Relaxed structures from a DFT study of CH3 adsorbed on Al-terminated θ-CuAl2(001) precovered with 8.2 N per nm²

They can include metastable forms and reference structures, such as a clean host or a free molecule. Learned potentials proposed many of the starting structures, and made any amorphous part.

A slab (Al64CCu24H3N12), relaxed in rev-vdW-DF2 with the first 48 atoms held:
104
Lattice="12.0884 0 0 0 12.0884 0 0 0 22.5" pbc="T T F"
Al 3.979 0.957 6
Al 10.023 0.957 6
Al 0.957 2.065 6
Al 7.001 2.065 6
Al 5.088 3.979 6
Al 11.132 3.979 6
Al 2.065 5.088 6
Al 8.11 5.088 6
Al 3.979 7.001 6
Al 10.023 7.001 6
Al 0.957 8.11 6
Al 7.001 8.11 6
Al 5.088 10.023 6
Al 11.132 10.023 6
Al 2.065 11.132 6
Al 8.11 11.132 6
Cu 0 0 7.218
Cu 6.044 0 7.218
Cu 3.022 3.022 7.218
Cu 9.066 3.022 7.218
Cu 0 6.044 7.218
Cu 6.044 6.044 7.218
Cu 3.022 9.066 7.218
Cu 9.066 9.066 7.218
Al 2.065 0.957 8.435
Al 8.11 0.957 8.435
Al 5.088 2.065 8.435
Al 11.132 2.065 8.435
Al 0.957 3.979 8.435
Al 7.001 3.979 8.435
Al 3.979 5.088 8.435
Al 10.023 5.088 8.435
Al 2.065 7.001 8.435
Al 8.11 7.001 8.435
Al 5.088 8.11 8.435
Al 11.132 8.11 8.435
Al 0.957 10.023 8.435
Al 7.001 10.023 8.435
Al 3.979 11.132 8.435
Al 10.023 11.132 8.435
Cu 0 0 9.653
Cu 6.044 0 9.653
Cu 3.022 3.022 9.653
Cu 9.066 3.022 9.653
Cu 0 6.044 9.653
Cu 6.044 6.044 9.653
Cu 3.022 9.066 9.653
Cu 9.066 9.066 9.653
Al 11.264 3.851 10.663
Al 2.136 5.18 10.707
Al 11.189 9.913 10.723
Al 8.213 11.242 10.664
Al 9.976 6.99 10.836
Al 5.123 9.977 10.765
Al 2.121 11.214 10.836
Al 4.06 1.06 10.934
Al 10.157 1.051 10.937
Al 1.07 1.901 10.943
Al 7.067 2.042 10.905
Al 5.093 3.899 10.851
Al 8.008 5.106 10.895
Al 4.112 7.161 10.934
Al 1.115 8.008 10.911
Al 7.004 7.999 10.915
Cu 9.209 3.227 12.012
Cu 11.998 5.902 11.97
Cu 8.958 9.17 11.965
Cu 6.179 11.932 11.988
Cu 2.9 3.213 12.172
Cu 5.982 5.829 12.187
Cu 3.146 9.387 12.227
Cu 12.028 11.839 12.159
Al 3.599 5.366 13.078
Al 0.678 9.711 13.096
Al 0.741 3.727 13.386
Al 9.822 11.358 13.369
Al 1.56 1.075 13.646
Al 4.276 11.231 13.621
Al 4.548 2.075 13.672
Al 4.448 7.881 13.777
N 0.025 5.382 13.919
N 9.032 9.729 13.891
N 6.212 11.339 13.932
N 9.31 3.676 13.973
Al 7.378 3.877 14.027
Al 10.227 5.298 13.992
Al 7.127 9.693 13.962
N 3.355 0.688 14.112
Al 10.322 2.08 14.142
Al 7.384 6.684 14.122
Al 1.098 6.941 14.118
Al 7.288 0.803 14.174
N 0.101 2.186 14.182
N 6.315 2.363 14.188
N 2.959 6.75 14.157
Al 10.197 8.283 14.168
N 12.047 8.418 14.21
N 9.121 0.691 14.283
N 6.226 8.139 14.34
N 9.227 6.755 14.364
C 6.919 5.086 15.675
H 5.866 4.804 15.832
H 7.007 6.108 16.099
H 7.557 4.5 16.362

A slab (Al64CCu24H3N12), relaxed in rev-vdW-DF2 with the first 48 atoms held:
104
Lattice="12.0884 0 0 0 12.0884 0 0 0 22.5" pbc="T T F"
Al 3.979 0.957 6
Al 10.023 0.957 6
Al 0.957 2.065 6
Al 7.001 2.065 6
Al 5.088 3.979 6
Al 11.132 3.979 6
Al 2.065 5.088 6
Al 8.11 5.088 6
Al 3.979 7.001 6
Al 10.023 7.001 6
Al 0.957 8.11 6
Al 7.001 8.11 6
Al 5.088 10.023 6
Al 11.132 10.023 6
Al 2.065 11.132 6
Al 8.11 11.132 6
Cu 0 0 7.218
Cu 6.044 0 7.218
Cu 3.022 3.022 7.218
Cu 9.066 3.022 7.218
Cu 0 6.044 7.218
Cu 6.044 6.044 7.218
Cu 3.022 9.066 7.218
Cu 9.066 9.066 7.218
Al 2.065 0.957 8.435
Al 8.11 0.957 8.435
Al 5.088 2.065 8.435
Al 11.132 2.065 8.435
Al 0.957 3.979 8.435
Al 7.001 3.979 8.435
Al 3.979 5.088 8.435
Al 10.023 5.088 8.435
Al 2.065 7.001 8.435
Al 8.11 7.001 8.435
Al 5.088 8.11 8.435
Al 11.132 8.11 8.435
Al 0.957 10.023 8.435
Al 7.001 10.023 8.435
Al 3.979 11.132 8.435
Al 10.023 11.132 8.435
Cu 0 0 9.653
Cu 6.044 0 9.653
Cu 3.022 3.022 9.653
Cu 9.066 3.022 9.653
Cu 0 6.044 9.653
Cu 6.044 6.044 9.653
Cu 3.022 9.066 9.653
Cu 9.066 9.066 9.653
Al 11.292 3.799 10.669
Al 8.15 5.184 10.695
Al 11.242 9.846 10.672
Al 8.261 11.254 10.658
Al 5.021 3.947 10.843
Al 2.148 5.146 10.82
Al 5.11 10.003 10.76
Al 4.041 1.025 10.944
Al 7.03 2.113 10.854
Al 10.063 7.064 10.874
Al 1.194 7.898 10.93
Al 7.02 8.087 10.865
Al 2.107 11.201 10.864
Al 10.181 1.091 10.961
Al 4.073 7.16 10.989
Al 1.164 1.826 11.148
Cu 9.114 3.291 11.996
Cu 6.092 5.928 12.011
Cu 11.987 5.854 11.982
Cu 9.026 9.182 11.973
Cu 6.281 11.992 11.956
Cu 11.974 11.745 12.128
Cu 3.136 9.378 12.225
Cu 2.978 3.294 12.338
Al 0.674 9.572 13.03
Al 0.656 3.674 13.437
Al 9.85 11.383 13.419
Al 4.656 1.927 13.518
Al 4.431 11.251 13.476
Al 4.158 5.178 13.624
Al 4.371 8.004 13.836
Al 7.185 3.753 13.891
N 6.141 5.291 13.939
N 12.053 5.364 13.932
Al 7.206 9.671 13.914
N 9.108 9.718 13.904
N 6.316 11.282 13.875
N 9.08 3.77 13.967
Al 10.136 5.319 14.001
Al 0.634 0.762 14.131
Al 1.189 6.843 14.08
Al 10.049 2.204 14.226
N 3.105 6.632 14.217
Al 10.214 8.235 14.202
N 12.084 8.32 14.21
Al 7.294 0.715 14.263
N 6.3 2.228 14.287
N 11.847 2.35 14.324
Al 7.262 6.772 14.266
N 6.172 8.235 14.34
N 9.101 0.666 14.375
N 9.121 6.764 14.438
H 2.009 11.085 15.515
C 1.51 12.048 15.701
H 2.244 0.651 16.143
H 0.721 11.878 16.456

A slab (Al64CCu24H3N12), relaxed in rev-vdW-DF2 with the first 48 atoms held:
104
Lattice="12.0884 0 0 0 12.0884 0 0 0 22.5" pbc="T T F"
Al 3.979 0.957 6
Al 10.023 0.957 6
Al 0.957 2.065 6
Al 7.001 2.065 6
Al 5.088 3.979 6
Al 11.132 3.979 6
Al 2.065 5.088 6
Al 8.11 5.088 6
Al 3.979 7.001 6
Al 10.023 7.001 6
Al 0.957 8.11 6
Al 7.001 8.11 6
Al 5.088 10.023 6
Al 11.132 10.023 6
Al 2.065 11.132 6
Al 8.11 11.132 6
Cu 0 0 7.218
Cu 6.044 0 7.218
Cu 3.022 3.022 7.218
Cu 9.066 3.022 7.218
Cu 0 6.044 7.218
Cu 6.044 6.044 7.218
Cu 3.022 9.066 7.218
Cu 9.066 9.066 7.218
Al 2.065 0.957 8.435
Al 8.11 0.957 8.435
Al 5.088 2.065 8.435
Al 11.132 2.065 8.435
Al 0.957 3.979 8.435
Al 7.001 3.979 8.435
Al 3.979 5.088 8.435
Al 10.023 5.088 8.435
Al 2.065 7.001 8.435
Al 8.11 7.001 8.435
Al 5.088 8.11 8.435
Al 11.132 8.11 8.435
Al 0.957 10.023 8.435
Al 7.001 10.023 8.435
Al 3.979 11.132 8.435
Al 10.023 11.132 8.435
Cu 0 0 9.653
Cu 6.044 0 9.653
Cu 3.022 3.022 9.653
Cu 9.066 3.022 9.653
Cu 0 6.044 9.653
Cu 6.044 6.044 9.653
Cu 3.022 9.066 9.653
Cu 9.066 9.066 9.653
Al 11.197 3.884 10.684
Al 8.142 5.134 10.723
Al 11.206 9.926 10.728
Al 8.239 11.247 10.667
Al 5.099 3.91 10.778
Al 2.171 5.172 10.791
Al 10.006 7.061 10.847
Al 5.087 9.979 10.758
Al 2.125 11.192 10.784
Al 4.059 1.06 10.916
Al 1.018 1.954 10.895
Al 7.059 2.033 10.906
Al 1.137 7.98 10.891
Al 7.005 8.067 10.872
Al 10.164 1.05 11.006
Al 4.069 7.133 10.969
Cu 9.125 3.194 12.038
Cu 6.076 5.889 12.009
Cu 11.931 5.988 11.975
Cu 8.996 9.165 11.966
Cu 6.189 11.89 11.974
Cu 3.099 9.309 12.207
Cu 12.016 11.828 12.237
Cu 3.091 3.223 12.263
Al 0.817 3.855 12.928
Al 2.022 0.716 13.119
Al 0.639 9.556 13.07
Al 9.821 11.31 13.445
Al 4.157 5.106 13.614
Al 4.363 10.986 13.624
Al 4.519 1.917 13.788
Al 4.354 7.928 13.829
Al 7.137 3.645 13.87
N 6.124 5.205 13.926
N 12.043 5.237 13.895
Al 7.18 9.582 13.898
N 9.082 9.629 13.908
N 6.229 11.166 13.884
N 9.036 3.656 14.003
Al 10.113 5.197 13.961
Al 1.175 6.755 14.094
N 3.498 0.426 14.155
N 3.086 6.556 14.204
Al 10.187 8.133 14.164
N 12.063 8.223 14.189
Al 7.179 0.608 14.274
Al 7.255 6.674 14.256
N 6.159 8.138 14.331
N 8.972 0.532 14.392
N 6.235 2.149 14.355
N 9.113 6.653 14.412
Al 9.885 2.078 14.509
H 0.015 1.302 15.556
H 0.016 3.09 15.573
C 11.471 2.197 15.666
H 11.092 2.188 16.706

A slab (Al64CCu24H3N12), relaxed in rev-vdW-DF2 with the first 48 atoms held:
104
Lattice="12.0884 0 0 0 12.0884 0 0 0 22.5" pbc="T T F"
Al 3.979 0.957 6
Al 10.023 0.957 6
Al 0.957 2.065 6
Al 7.001 2.065 6
Al 5.088 3.979 6
Al 11.132 3.979 6
Al 2.065 5.088 6
Al 8.11 5.088 6
Al 3.979 7.001 6
Al 10.023 7.001 6
Al 0.957 8.11 6
Al 7.001 8.11 6
Al 5.088 10.023 6
Al 11.132 10.023 6
Al 2.065 11.132 6
Al 8.11 11.132 6
Cu 0 0 7.218
Cu 6.044 0 7.218
Cu 3.022 3.022 7.218
Cu 9.066 3.022 7.218
Cu 0 6.044 7.218
Cu 6.044 6.044 7.218
Cu 3.022 9.066 7.218
Cu 9.066 9.066 7.218
Al 2.065 0.957 8.435
Al 8.11 0.957 8.435
Al 5.088 2.065 8.435
Al 11.132 2.065 8.435
Al 0.957 3.979 8.435
Al 7.001 3.979 8.435
Al 3.979 5.088 8.435
Al 10.023 5.088 8.435
Al 2.065 7.001 8.435
Al 8.11 7.001 8.435
Al 5.088 8.11 8.435
Al 11.132 8.11 8.435
Al 0.957 10.023 8.435
Al 7.001 10.023 8.435
Al 3.979 11.132 8.435
Al 10.023 11.132 8.435
Cu 0 0 9.653
Cu 6.044 0 9.653
Cu 3.022 3.022 9.653
Cu 9.066 3.022 9.653
Cu 0 6.044 9.653
Cu 6.044 6.044 9.653
Cu 3.022 9.066 9.653
Cu 9.066 9.066 9.653
Al 11.292 3.799 10.669
Al 8.15 5.184 10.695
Al 11.242 9.847 10.673
Al 8.261 11.254 10.657
Al 5.021 3.946 10.843
Al 2.148 5.146 10.82
Al 5.11 10.003 10.76
Al 4.042 1.025 10.944
Al 7.03 2.112 10.854
Al 10.063 7.064 10.874
Al 1.193 7.899 10.93
Al 7.019 8.087 10.865
Al 2.107 11.201 10.863
Al 10.181 1.092 10.961
Al 4.073 7.16 10.99
Al 1.164 1.826 11.148
Cu 9.113 3.291 11.996
Cu 6.091 5.928 12.011
Cu 11.987 5.854 11.982
Cu 9.025 9.182 11.973
Cu 6.281 11.99 11.955
Cu 11.974 11.746 12.128
Cu 3.136 9.379 12.225
Cu 2.977 3.294 12.338
Al 0.674 9.573 13.031
Al 0.655 3.675 13.436
Al 9.85 11.384 13.42
Al 4.655 1.927 13.518
Al 4.431 11.25 13.477
Al 4.157 5.178 13.623
Al 4.37 8.004 13.837
Al 7.184 3.753 13.891
N 6.14 5.291 13.939
N 12.052 5.365 13.931
Al 7.205 9.671 13.914
N 9.107 9.719 13.904
N 6.316 11.282 13.874
N 9.079 3.771 13.967
Al 10.135 5.319 14.001
Al 0.64 0.766 14.127
Al 1.189 6.843 14.08
Al 10.049 2.204 14.226
N 3.104 6.633 14.217
Al 10.214 8.235 14.202
N 12.084 8.321 14.21
Al 7.294 0.716 14.263
N 6.299 2.228 14.286
N 11.847 2.351 14.324
Al 7.262 6.772 14.266
N 6.171 8.235 14.34
N 9.1 0.666 14.376
N 9.121 6.765 14.438
H 2.008 11.088 15.515
C 1.528 12.061 15.695
H 2.284 0.658 16.111
H 0.751 11.919 16.468
